Relaxed crystal structures

Y3UN4 (Pm-3m), relaxed in r2SCAN:
{"group": "Pm-3m", "cell": {"a": 4.897}, "sites": [["U", "1a", 0, 0, 0], ["Y", "3c", 0, 0.5, 0.5], ["N", "1b", 0.5, 0.5, 0.5], ["N", "3d", 0.5, 0, 0]]}
